Relaxed structures from a DFT study of N on O's site in a stack of monoclinic HfO2(010) between TiN(001) electrodes

They can include metastable forms and reference structures, such as a clean host or a free molecule. Learned potentials proposed many of the starting structures, and made any amorphous part.

A periodic cell (Hf56N61O111Ti60), relaxed in r2SCAN:
288
Lattice="10.59 0 0 3.6134 10.0883 0 0.1023 0.1834 29.9502" pbc="T T T"
Ti 7.376 0.646 0.047
Ti 3.292 1.371 0.023
Ti 8.026 4.884 0.022
N 5.957 5.29 0.018
N 12.418 6.142 0.022
Ti 6.28 7.393 0.021
Ti 8.649 9.084 0.006
N 6.577 9.464 0.016
N 9.413 0.231 0.061
N 5.307 1.074 0.064
Ti 9.699 2.348 0.069
Ti 5.704 3.163 0.054
Ti 1.478 4.099 0.063
N 10.709 8.651 0.065
Ti 4.476 9.825 0.066
Ti 12.695 8.236 0.162
N 7.375 0.666 2.134
N 3.265 1.493 2.083
Ti 1.21 1.913 2.091
N 9.744 2.356 2.115
Ti 7.695 2.779 2.123
N 5.638 3.184 2.104
Ti 3.58 3.615 2.067
N 1.523 4.019 2.11
Ti 10.065 4.465 2.111
N 8.005 4.873 2.101
Ti 5.952 5.292 2.108
N 3.895 5.703 2.093
Ti 12.42 6.107 2.139
N 10.37 6.551 2.123
Ti 8.314 6.968 2.111
N 6.269 7.376 2.1
Ti 4.224 7.787 2.092
N 12.736 8.227 2.128
N 8.621 9.064 2.126
Ti 6.583 9.47 2.126
N 4.511 9.898 2.113
Ti 9.427 0.265 2.151
Ti 5.314 1.07 2.15
Ti 10.655 8.643 2.167
N 9.431 0.243 4.23
N 5.321 1.084 4.237
Ti 3.264 1.506 4.212
N 1.212 1.92 4.198
Ti 9.746 2.349 4.218
N 7.688 2.769 4.231
Ti 5.631 3.196 4.195
N 3.58 3.599 4.21
Ti 1.524 4.028 4.212
N 10.058 4.448 4.244
Ti 8.004 4.869 4.244
N 5.948 5.279 4.227
Ti 3.897 5.694 4.238
N 12.427 6.124 4.243
N 8.316 6.964 4.245
Ti 6.26 7.372 4.239
N 4.205 7.799 4.209
Ti 12.735 8.226 4.243
N 6.569 9.482 4.233
Ti 4.512 9.898 4.21
Ti 7.38 0.67 4.256
Ti 10.365 6.546 4.275
N 10.679 8.653 4.26
Ti 8.629 9.053 4.258
Ti 9.447 0.251 6.317
Ti 5.321 1.107 6.321
N 3.266 1.497 6.322
Ti 1.226 1.933 6.288
N 9.744 2.344 6.325
Ti 7.668 2.778 6.334
Ti 3.581 3.584 6.332
N 1.528 4.022 6.337
Ti 5.94 5.258 6.348
N 3.891 5.693 6.34
N 6.258 7.369 6.336
Ti 4.21 7.792 6.319
N 12.74 8.231 6.335
N 4.516 9.903 6.314
N 7.382 0.671 6.363
N 5.625 3.183 6.378
Ti 10.057 4.438 6.389
N 7.996 4.859 6.358
Ti 12.425 6.119 6.362
N 10.374 6.546 6.359
Ti 8.32 6.953 6.391
Ti 10.67 8.655 6.376
N 8.627 9.075 6.356
Ti 6.573 9.478 6.35
Ti 7.389 0.768 8.429
Ti 3.25 1.513 8.394
N 1.222 1.923 8.361
Ti 9.795 2.273 8.381
N 7.668 2.769 8.446
Ti 1.551 3.979 8.394
Ti 7.929 4.767 8.414
Ti 3.901 5.687 8.406
Ti 10.415 6.554 8.384
Ti 6.198 7.349 8.385
N 4.205 7.8 8.395
Ti 12.799 8.286 8.378
Ti 8.628 9.154 8.377
Ti 4.503 9.917 8.374
N 9.461 0.246 8.455
N 5.327 1.089 8.45
N 3.546 3.578 8.456
N 5.933 5.26 8.549
N 12.434 6.156 8.544
N 8.345 6.955 8.543
N 10.666 8.673 8.538
N 6.57 9.454 8.531
Ti 5.569 3.143 8.638
N 10.05 4.43 8.579
O 3.197 1.326 10.441
O 4.5 9.89 10.449
O 7.717 0.649 10.496
O 9.925 2.243 10.467
O 3.845 5.644 10.489
O 6.386 7.311 10.497
O 12.639 8.347 10.536
O 5.233 3.345 10.609
O 12.102 4.235 10.595
O 7.986 4.924 10.581
O 10.44 6.573 10.66
Hf 8.346 6.901 10.733
O 8.575 8.981 10.673
Hf 10.008 4.141 10.776
Hf 10.643 8.983 10.848
Hf 6.405 9.49 10.769
Hf 12.619 6.31 10.873
Hf 9.685 0.322 11.19
Hf 5.705 5.244 11.28
Hf 3.213 3.041 11.393
O 5.264 6.678 12.607
O 1.688 2.678 12.717
O 9.711 4.201 12.794
O 4.144 4.276 12.821
O 3.385 9.133 12.85
N 11.067 9.083 12.841
O 6.308 9.34 12.82
O 9.336 1.406 12.919
O 4.209 1.719 12.877
O 6.767 4.296 12.889
O 12.596 6.137 12.851
O 8.536 6.827 12.851
Hf 4.809 8.074 13.8
Hf 10.725 2.707 13.867
Hf 5.458 3.028 13.873
Hf 9.936 7.868 14.005
Hf 8.26 5.04 14.124
Hf 12.618 9.917 14.236
Hf 3.758 0.289 14.257
Hf 2.904 5.175 14.315
O 5.543 1.223 14.92
O 10.002 6.106 14.912
O 10.764 1.037 14.984
O 4.495 6.266 15.016
O 1.511 3.807 15.24
O 8.586 8.872 15.168
O 6.842 3.772 15.348
O 4.216 3.73 15.389
O 9.44 3.707 15.365
O 3.3 8.71 15.447
O 5.983 8.878 15.353
O 11.22 8.713 15.466
O 7.304 6.264 15.583
O 8.164 1.13 15.697
O 2.819 1.251 15.681
O 12.582 6.205 15.817
Hf 6.454 0.155 16.394
Hf 10.888 5.121 16.427
Hf 5.603 5.2 16.375
Hf 4.712 10.169 16.457
Hf 8.176 2.868 16.831
Hf 7.324 7.929 16.806
Hf 2.877 2.917 16.872
Hf 12.625 7.911 16.919
O 1.158 1.849 17.521
O 6.454 1.834 17.531
O 5.64 6.9 17.512
O 10.881 6.845 17.566
O 8.755 9.3 17.795
O 4.317 4.301 17.883
O 9.6 4.257 17.89
O 3.467 9.322 17.939
O 1.669 4.277 17.967
O 6.958 4.289 17.957
O 6.13 9.329 17.965
O 11.395 9.326 18.02
O 3.809 1.846 18.315
O 9.082 1.823 18.344
O 8.244 6.87 18.307
O 2.968 6.873 18.388
Hf 5.548 2.918 19.002
Hf 10.817 2.89 19.011
Hf 4.702 7.928 19.026
Hf 9.966 7.933 18.996
Hf 8.241 5.125 19.432
Hf 7.401 10.197 19.42
Hf 2.964 5.138 19.457
Hf 12.678 10.193 19.458
O 5.533 1.165 20.104
O 10.811 1.161 20.096
O 4.704 6.186 20.103
O 9.965 6.204 20.12
O 6.834 3.743 20.477
O 1.533 3.758 20.465
O 5.962 8.817 20.466
O 8.608 8.817 20.536
O 11.248 8.793 20.515
O 9.465 3.74 20.558
O 4.191 3.755 20.574
O 3.322 8.804 20.567
O 2.886 1.153 20.905
O 7.308 6.202 20.889
O 8.168 1.15 20.973
O 12.651 6.201 20.951
Hf 1.125 0.152 21.584
Hf 5.622 5.14 21.601
Hf 10.899 5.147 21.571
Hf 10.04 10.217 21.607
Hf 2.904 2.851 22.042
Hf 7.318 7.919 21.989
Hf 12.629 7.944 22.025
Hf 8.231 2.86 22.104
O 1.165 1.868 22.686
O 5.584 6.886 22.703
O 6.466 1.801 22.824
O 10.937 6.833 22.752
O 9.615 4.349 23.032
O 1.755 4.26 23.099
O 4.326 4.285 23.108
O 6.95 4.251 23.104
O 6.13 9.342 23.073
O 8.735 9.347 23.087
O 11.41 9.31 23.127
O 3.451 9.404 23.055
O 8.256 6.866 23.432
O 9.277 1.834 23.544
O 3.744 1.835 23.604
O 2.958 6.968 23.591
Hf 10.888 3.048 24.204
Hf 9.947 7.909 24.165
Hf 4.714 8.109 24.156
Hf 5.471 2.903 24.267
Hf 3.005 5.215 24.541
Hf 8.178 5.154 24.591
Hf 7.348 10.076 24.626
Hf 12.621 10.109 24.649
O 5.203 1.252 25.529
O 11.866 4.802 25.464
O 4.739 6.561 25.528
O 0.911 1.84 25.637
O 9.374 3.779 25.628
O 6.8 3.921 25.604
O 9.624 6.351 25.58
O 8.562 8.72 25.596
O 11.154 8.882 25.575
O 5.867 9.066 25.615
O 4.141 3.965 25.722
O 3.301 8.867 25.69
O 7.973 1.352 25.763
Hf 10.004 10.151 26.624
Hf 6.032 5.432 26.913
Hf 10.527 4.863 27.04
Hf 7.914 2.862 27.212
Hf 8.494 7.269 27.23
Hf 4.566 8.129 27.21
Hf 1.161 1.823 27.62
O 8.128 5.063 27.734
O 3.186 1.812 27.801
Hf 3.718 3.74 27.768
O 4.119 5.922 27.85
O 6.436 7.359 27.754
O 9.877 2.795 27.884
O 5.836 3.51 27.888
O 1.641 4.031 27.882
O 10.384 6.65 27.93
O 4.501 9.985 27.937
O 8.906 9.155 27.986
O 7.336 1.078 28.058
N 4.28 7.988 29.762
N 1.286 2.059 29.891
N 7.806 2.97 29.9
N 3.689 3.785 29.887
N 10.164 4.648 29.944
Ti 3.993 5.976 29.944
Ti 10.496 6.748 29.939
N 8.418 7.15 29.875

A periodic cell (Hf56N61O111Ti60), relaxed in r2SCAN:
288
Lattice="10.59 0 0 3.6134 10.0883 0 0.1023 0.1834 29.9502" pbc="T T T"
Ti 3.263 1.39 0.031
N 10.034 4.479 0.012
Ti 7.996 4.897 0.03
N 5.93 5.306 0.033
Ti 3.864 5.81 0.002
N 12.389 6.16 0.033
Ti 6.254 7.408 0.033
Ti 8.619 9.099 0.007
N 6.549 9.481 0.025
N 9.384 0.247 0.073
Ti 7.345 0.667 0.056
N 5.278 1.091 0.073
Ti 9.672 2.366 0.079
Ti 5.675 3.181 0.06
Ti 12.041 4.115 0.071
N 10.681 8.667 0.076
Ti 4.447 9.838 0.077
Ti 12.667 8.252 0.175
N 7.343 0.686 2.144
N 3.233 1.514 2.095
Ti 1.178 1.934 2.104
N 9.712 2.375 2.127
Ti 7.661 2.798 2.138
N 5.605 3.204 2.119
Ti 3.55 3.636 2.08
N 1.491 4.039 2.12
Ti 10.033 4.484 2.124
N 7.973 4.892 2.113
Ti 5.918 5.311 2.116
N 3.863 5.724 2.107
Ti 12.388 6.128 2.148
N 10.339 6.57 2.132
Ti 8.283 6.988 2.129
N 6.237 7.396 2.111
Ti 4.192 7.805 2.111
N 12.704 8.247 2.141
N 8.589 9.084 2.134
Ti 6.55 9.49 2.134
N 4.479 9.918 2.126
Ti 9.395 0.285 2.16
Ti 5.281 1.09 2.16
Ti 10.623 8.664 2.18
N 9.394 0.268 4.246
N 5.285 1.106 4.247
Ti 3.228 1.528 4.225
N 1.176 1.944 4.21
Ti 9.708 2.374 4.232
N 7.653 2.792 4.243
Ti 5.595 3.218 4.224
N 3.543 3.624 4.222
Ti 1.486 4.055 4.227
N 5.912 5.304 4.243
Ti 6.223 7.398 4.249
N 4.17 7.822 4.227
N 6.533 9.506 4.245
Ti 4.476 9.922 4.226
Ti 7.343 0.692 4.264
N 10.02 4.474 4.255
Ti 7.969 4.892 4.257
Ti 3.861 5.72 4.25
N 12.391 6.148 4.261
Ti 10.331 6.567 4.289
N 8.279 6.989 4.253
Ti 12.699 8.248 4.257
N 10.642 8.676 4.271
Ti 8.59 9.081 4.268
Ti 9.402 0.274 6.342
Ti 5.28 1.12 6.332
N 3.225 1.525 6.336
Ti 1.18 1.962 6.299
N 9.703 2.374 6.334
Ti 7.634 2.8 6.343
Ti 3.535 3.616 6.347
N 1.486 4.052 6.349
Ti 4.169 7.818 6.337
N 12.701 8.258 6.343
N 4.475 9.933 6.327
N 7.34 0.697 6.378
N 5.587 3.209 6.383
Ti 10.021 4.477 6.4
N 7.956 4.891 6.371
Ti 5.9 5.298 6.374
N 3.852 5.722 6.359
Ti 12.388 6.152 6.393
N 10.33 6.578 6.381
Ti 8.274 6.987 6.382
N 6.219 7.4 6.355
Ti 10.633 8.681 6.38
N 8.584 9.097 6.373
Ti 6.53 9.505 6.37
Ti 3.204 1.556 8.402
N 1.172 1.96 8.371
Ti 9.728 2.326 8.388
Ti 1.515 3.987 8.406
Ti 7.894 4.85 8.423
Ti 3.905 5.714 8.42
Ti 10.292 6.614 8.422
Ti 6.186 7.382 8.428
N 4.162 7.831 8.403
Ti 12.755 8.319 8.385
Ti 8.588 9.14 8.404
Ti 4.461 9.958 8.38
N 9.413 0.286 8.505
Ti 7.324 0.781 8.453
N 5.278 1.105 8.452
N 7.63 2.8 8.451
Ti 5.552 3.155 8.53
N 3.51 3.616 8.473
N 6.524 9.503 8.548
N 10.008 4.474 8.575
N 5.901 5.283 8.606
N 12.401 6.181 8.572
N 8.28 6.999 8.557
N 10.624 8.698 8.557
O 7.588 0.635 10.496
O 3.078 1.423 10.475
O 9.813 2.333 10.461
O 6.259 7.404 10.521
O 12.626 8.351 10.488
O 4.438 9.931 10.481
O 5.223 3.271 10.587
O 12.075 4.228 10.592
O 7.961 5.045 10.601
O 3.89 5.688 10.609
O 10.348 6.608 10.622
Hf 12.608 6.311 10.734
O 8.547 8.972 10.669
Hf 6.355 9.558 10.738
Hf 9.967 4.251 10.762
Hf 10.62 8.921 10.929
Hf 9.578 0.391 11.056
Hf 5.827 5.046 11.225
Hf 8.172 7.005 11.152
Hf 3.275 3.126 11.41
O 9.668 1.312 12.845
O 6.92 3.88 12.773
O 9.727 4.263 12.795
O 4.336 4.434 12.772
O 12.335 6.165 12.831
O 6.638 6.38 12.761
N 11.429 9.046 12.794
O 6.587 9.215 12.763
O 4.117 1.796 12.906
O 9.118 6.993 12.921
O 1.912 3.321 13.013
O 3.731 8.735 13.042
Hf 5.262 7.791 13.758
Hf 10.743 2.802 13.914
Hf 5.52 2.981 13.865
Hf 10.932 7.307 13.876
Hf 8.131 5.223 14.013
Hf 2.81 4.969 14.193
Hf 12.886 9.872 14.227
Hf 3.878 0.221 14.281
O 5.68 1.168 14.778
O 4.483 6.188 14.812
O 10.908 1.08 14.957
O 9.766 6.103 15.111
O 9.458 3.628 15.332
O 6.824 3.854 15.318
O 6.006 8.86 15.287
O 4.166 3.72 15.356
O 1.483 3.796 15.403
O 11.337 8.672 15.39
O 8.59 8.949 15.382
O 7.163 6.34 15.493
O 12.395 6.311 15.469
O 8.237 1.076 15.632
O 3.367 8.778 15.617
O 2.912 1.203 15.704
Hf 10.11 10.131 16.306
Hf 5.566 5.195 16.351
Hf 10.818 5.097 16.462
Hf 4.766 10.142 16.459
Hf 8.175 2.802 16.766
Hf 7.41 7.938 16.792
Hf 2.885 2.879 16.883
Hf 12.663 7.901 16.919
O 6.437 1.791 17.428
O 1.178 1.81 17.543
O 5.639 6.885 17.475
O 10.967 6.795 17.603
O 9.585 4.215 17.884
O 4.322 4.259 17.862
O 6.951 4.258 17.921
O 6.194 9.297 17.926
O 8.836 9.286 17.892
O 1.672 4.259 17.995
O 3.523 9.309 18.02
O 11.456 9.281 17.97
O 3.822 1.819 18.339
O 9.078 1.797 18.324
O 3.033 6.789 18.29
O 8.292 6.82 18.256
Hf 5.575 2.867 18.951
Hf 10.823 2.863 19.009
Hf 4.737 7.891 19.004
Hf 10.002 7.901 18.995
Hf 8.234 5.088 19.409
Hf 7.446 10.161 19.412
Hf 12.705 10.17 19.447
Hf 2.973 5.101 19.454
O 5.569 1.14 20.093
O 10.809 1.15 20.111
O 4.695 6.165 20.106
O 9.947 6.174 20.126
O 5.986 8.794 20.44
O 1.535 3.725 20.48
O 6.839 3.713 20.455
O 9.465 3.716 20.548
O 11.271 8.779 20.491
O 4.2 3.725 20.56
O 3.342 8.77 20.578
O 8.638 8.783 20.561
O 2.909 1.119 20.912
O 7.299 6.181 20.859
O 12.638 6.19 20.915
O 8.184 1.124 20.977
Hf 5.624 5.107 21.579
Hf 10.898 5.127 21.561
Hf 4.754 10.213 21.574
Hf 10.054 10.194 21.602
Hf 2.909 2.824 22.028
Hf 7.327 7.888 21.975
Hf 12.642 7.923 22.014
Hf 8.234 2.837 22.091
O 1.173 1.837 22.691
O 5.593 6.855 22.697
O 6.468 1.78 22.822
O 10.947 6.81 22.75
O 9.617 4.327 23.026
O 1.758 4.235 23.098
O 6.953 4.229 23.094
O 4.329 4.26 23.1
O 6.142 9.309 23.063
O 8.746 9.331 23.096
O 11.421 9.286 23.118
O 3.462 9.388 23.058
O 8.269 6.842 23.418
O 9.278 1.817 23.544
O 3.746 1.815 23.608
O 2.97 6.943 23.573
Hf 4.722 8.082 24.137
Hf 10.888 3.026 24.193
Hf 9.954 7.891 24.157
Hf 5.472 2.883 24.258
Hf 3 5.192 24.528
Hf 8.174 5.137 24.579
Hf 7.355 10.057 24.614
Hf 12.622 10.095 24.641
O 5.203 1.237 25.53
O 11.863 4.8 25.463
O 4.738 6.55 25.524
O 0.899 1.839 25.649
O 9.365 3.77 25.625
O 6.789 3.914 25.602
O 9.615 6.338 25.58
O 8.563 8.704 25.597
O 11.152 8.871 25.569
O 5.861 9.055 25.608
O 4.131 3.957 25.725
O 3.297 8.85 25.684
O 7.977 1.337 25.771
Hf 10.003 10.139 26.624
Hf 6.016 5.433 26.905
Hf 10.514 4.868 27.026
Hf 7.899 2.862 27.206
Hf 8.476 7.267 27.224
Hf 4.563 8.143 27.188
Hf 1.139 1.831 27.629
O 8.107 5.065 27.737
O 3.163 1.828 27.82
Hf 3.698 3.756 27.769
O 6.422 7.359 27.756
O 9.856 2.806 27.894
O 5.814 3.522 27.898
O 1.619 4.043 27.892
O 4.103 5.936 27.856
O 10.361 6.65 27.936
O 4.478 9.989 27.943
O 8.888 9.158 27.989
O 7.308 1.089 28.064
N 4.254 8.003 29.788
N 1.258 2.074 29.904
N 7.778 2.985 29.915
N 3.661 3.803 29.896
Ti 10.467 6.763 29.945
N 8.391 7.164 29.89

A periodic cell (Hf56N61O111Ti60), relaxed in r2SCAN:
288
Lattice="10.59 0 0 3.6134 10.0883 0 0.1023 0.1834 29.9502" pbc="T T T"
Ti 3.249 1.37 0.032
N 10.02 4.46 0.011
Ti 7.982 4.88 0.033
N 5.915 5.286 0.031
Ti 3.849 5.789 0.004
N 12.374 6.139 0.032
Ti 10.35 6.561 0
Ti 6.238 7.39 0.033
Ti 8.605 9.08 0.009
N 6.533 9.461 0.025
N 9.369 0.227 0.072
Ti 7.331 0.646 0.06
N 5.263 1.072 0.072
Ti 9.658 2.346 0.079
Ti 5.662 3.16 0.06
Ti 12.026 4.095 0.072
N 10.665 8.647 0.077
Ti 4.429 9.82 0.076
Ti 12.651 8.231 0.174
N 7.325 0.661 2.144
N 3.215 1.489 2.096
Ti 1.16 1.909 2.104
N 9.694 2.35 2.125
Ti 7.643 2.774 2.137
N 5.587 3.181 2.12
Ti 3.533 3.611 2.077
N 1.473 4.014 2.12
Ti 10.015 4.459 2.124
N 7.955 4.868 2.113
Ti 5.9 5.288 2.115
N 3.845 5.699 2.107
Ti 12.371 6.103 2.148
N 10.32 6.546 2.132
Ti 8.263 6.965 2.128
N 6.218 7.373 2.114
Ti 4.174 7.781 2.107
N 12.686 8.222 2.14
N 8.571 9.061 2.132
Ti 6.531 9.466 2.134
N 4.461 9.893 2.126
Ti 9.377 0.26 2.16
Ti 5.263 1.066 2.16
Ti 10.605 8.639 2.182
N 9.371 0.237 4.245
N 5.262 1.075 4.247
Ti 3.206 1.498 4.225
N 1.153 1.913 4.211
Ti 9.685 2.344 4.229
N 7.631 2.762 4.241
Ti 5.574 3.188 4.227
N 3.522 3.594 4.222
Ti 1.466 4.023 4.226
N 5.89 5.275 4.243
N 4.147 7.792 4.229
N 6.51 9.476 4.248
Ti 4.453 9.89 4.228
Ti 7.32 0.662 4.259
N 9.999 4.443 4.252
Ti 7.946 4.863 4.255
Ti 3.84 5.689 4.25
N 12.369 6.117 4.258
Ti 10.309 6.537 4.286
N 8.256 6.961 4.253
Ti 6.199 7.37 4.253
Ti 12.679 8.216 4.256
N 10.62 8.646 4.27
Ti 8.566 9.052 4.267
Ti 9.373 0.237 6.338
Ti 5.253 1.08 6.331
N 3.198 1.49 6.339
Ti 1.151 1.922 6.301
N 9.675 2.336 6.334
Ti 7.609 2.759 6.341
N 1.461 4.013 6.345
Ti 4.144 7.784 6.345
N 12.672 8.222 6.342
N 4.446 9.896 6.334
N 7.312 0.66 6.38
N 5.563 3.173 6.381
Ti 3.51 3.577 6.352
Ti 9.995 4.435 6.39
N 7.931 4.856 6.367
Ti 5.877 5.268 6.376
N 3.828 5.685 6.355
Ti 12.364 6.113 6.387
N 10.304 6.542 6.374
Ti 8.247 6.958 6.382
N 6.193 7.368 6.363
Ti 10.602 8.65 6.372
N 8.556 9.062 6.372
Ti 6.501 9.472 6.374
N 5.246 1.071 8.447
Ti 3.175 1.52 8.408
N 1.137 1.916 8.375
Ti 9.686 2.27 8.393
N 7.602 2.759 8.442
Ti 1.484 3.938 8.398
Ti 7.87 4.818 8.415
Ti 3.885 5.664 8.412
Ti 10.264 6.578 8.411
Ti 6.158 7.341 8.439
N 4.131 7.787 8.414
Ti 12.713 8.281 8.385
Ti 8.564 9.107 8.42
Ti 4.413 9.922 8.395
N 9.371 0.24 8.502
Ti 7.293 0.724 8.479
Ti 5.538 3.118 8.514
N 3.486 3.572 8.49
N 12.376 6.129 8.545
N 9.981 4.425 8.554
N 5.881 5.249 8.606
N 8.251 6.959 8.558
N 10.592 8.65 8.564
N 6.482 9.469 8.559
O 7.524 0.585 10.501
O 3.046 1.42 10.501
O 9.722 2.289 10.452
O 12.567 8.283 10.473
O 8.499 8.974 10.535
O 4.383 9.889 10.496
O 5.264 3.26 10.587
O 12.045 4.17 10.579
O 7.953 5.027 10.584
O 3.863 5.576 10.595
O 10.341 6.499 10.569
O 6.243 7.339 10.588
Hf 9.928 4.202 10.727
Hf 12.582 6.247 10.689
Hf 6.318 9.546 10.73
Hf 10.588 8.854 11.026
Hf 9.501 0.332 11.126
Hf 8.218 7.015 11.148
Hf 5.872 5.028 11.211
Hf 3.301 3.164 11.358
O 9.502 7.731 12.594
N 11.756 9.236 12.731
O 9.838 1.381 12.843
O 6.924 3.844 12.784
O 9.706 4.308 12.778
O 4.388 4.477 12.768
O 12.396 6.236 12.812
O 6.986 6.375 12.797
O 6.695 9.217 12.751
O 4.124 1.82 12.912
O 1.973 3.408 13.006
O 3.91 8.754 13.127
Hf 5.424 7.792 13.747
Hf 11.07 7.48 13.826
Hf 10.819 2.876 13.892
Hf 5.499 2.985 13.87
Hf 8.13 5.022 14.113
Hf 2.861 5.041 14.176
Hf 3.926 0.233 14.284
Hf 13.014 9.986 14.255
O 5.72 1.178 14.774
O 4.585 6.21 14.794
O 9.849 6.148 14.855
O 10.982 1.192 15.008
O 9.458 3.695 15.318
O 6.841 3.833 15.331
O 6.067 8.881 15.293
O 4.187 3.763 15.361
O 1.505 3.876 15.392
O 11.408 8.766 15.37
O 8.641 8.968 15.407
O 12.469 6.379 15.48
O 8.284 1.142 15.648
O 7.259 6.302 15.56
O 2.968 1.237 15.714
O 3.418 8.863 15.667
Hf 10.152 10.17 16.321
Hf 5.597 5.229 16.375
Hf 10.821 5.198 16.388
Hf 4.829 10.187 16.483
Hf 8.213 2.825 16.805
Hf 7.452 7.965 16.804
Hf 2.906 2.93 16.885
Hf 12.706 7.959 16.922
O 6.472 1.826 17.444
O 5.647 6.928 17.467
O 10.938 6.881 17.524
O 1.223 1.853 17.564
O 9.618 4.271 17.848
O 4.343 4.301 17.869
O 6.974 4.293 17.931
O 6.234 9.329 17.933
O 8.869 9.327 17.904
O 1.682 4.328 17.975
O 11.494 9.329 17.975
O 3.57 9.362 18.051
O 9.113 1.843 18.344
O 3.847 1.863 18.343
O 3.031 6.846 18.315
O 8.307 6.865 18.283
Hf 5.593 2.903 18.968
Hf 10.852 2.922 19.002
Hf 4.763 7.929 19.018
Hf 10.03 7.944 19.003
Hf 8.262 5.126 19.416
Hf 7.473 10.201 19.422
Hf 9.129 0.119 19.465
Hf 2.989 5.14 19.456
O 5.592 1.174 20.101
O 10.837 1.201 20.121
O 4.721 6.194 20.102
O 9.994 6.202 20.105
O 6.012 8.829 20.445
O 6.862 3.745 20.461
O 1.562 3.762 20.473
O 9.488 3.755 20.542
O 11.3 8.812 20.493
O 4.221 3.76 20.564
O 3.369 8.807 20.593
O 8.664 8.813 20.564
O 2.932 1.152 20.919
O 7.328 6.21 20.866
O 12.666 6.22 20.926
O 8.204 1.157 20.983
Hf 6.464 0.132 21.614
Hf 1.16 0.162 21.583
Hf 5.644 5.137 21.588
Hf 10.921 5.156 21.568
Hf 2.929 2.857 22.037
Hf 7.346 7.919 21.984
Hf 12.663 7.953 22.025
Hf 8.253 2.869 22.096
O 1.191 1.871 22.694
O 10.958 6.842 22.745
O 5.608 6.884 22.697
O 6.485 1.806 22.825
O 9.633 4.351 23.023
O 1.771 4.268 23.096
O 4.343 4.285 23.106
O 6.966 4.254 23.096
O 6.155 9.336 23.068
O 11.436 9.313 23.123
O 3.479 9.417 23.068
O 8.761 9.352 23.1
O 8.279 6.861 23.422
O 9.288 1.842 23.546
O 3.757 1.837 23.612
O 2.981 6.966 23.578
Hf 4.732 8.107 24.148
Hf 10.897 3.051 24.2
Hf 9.963 7.908 24.164
Hf 5.481 2.897 24.264
Hf 3.013 5.215 24.54
Hf 8.177 5.157 24.59
Hf 7.361 10.075 24.625
Hf 12.636 10.119 24.652
O 5.211 1.249 25.534
O 11.871 4.805 25.466
O 4.733 6.56 25.527
O 0.88 1.835 25.645
O 9.37 3.784 25.623
O 6.794 3.92 25.604
O 9.622 6.351 25.582
O 8.567 8.713 25.596
O 11.162 8.884 25.572
O 5.87 9.07 25.613
O 4.14 3.967 25.727
O 3.303 8.859 25.688
O 7.977 1.349 25.773
Hf 10.003 10.14 26.629
Hf 6.009 5.427 26.909
Hf 10.514 4.866 27.032
Hf 7.893 2.861 27.215
Hf 8.471 7.267 27.228
Hf 4.55 8.13 27.205
Hf 1.128 1.82 27.628
O 8.098 5.062 27.737
O 3.152 1.813 27.808
Hf 3.691 3.74 27.771
O 6.412 7.354 27.757
O 9.848 2.799 27.892
O 5.807 3.511 27.895
O 1.612 4.029 27.891
O 4.093 5.921 27.852
O 10.352 6.645 27.94
O 4.467 9.981 27.944
O 8.882 9.154 27.988
O 7.307 1.082 28.066
N 4.237 7.985 29.777
N 1.243 2.055 29.9
N 7.764 2.968 29.913
N 3.648 3.783 29.894
N 8.376 7.148 29.888
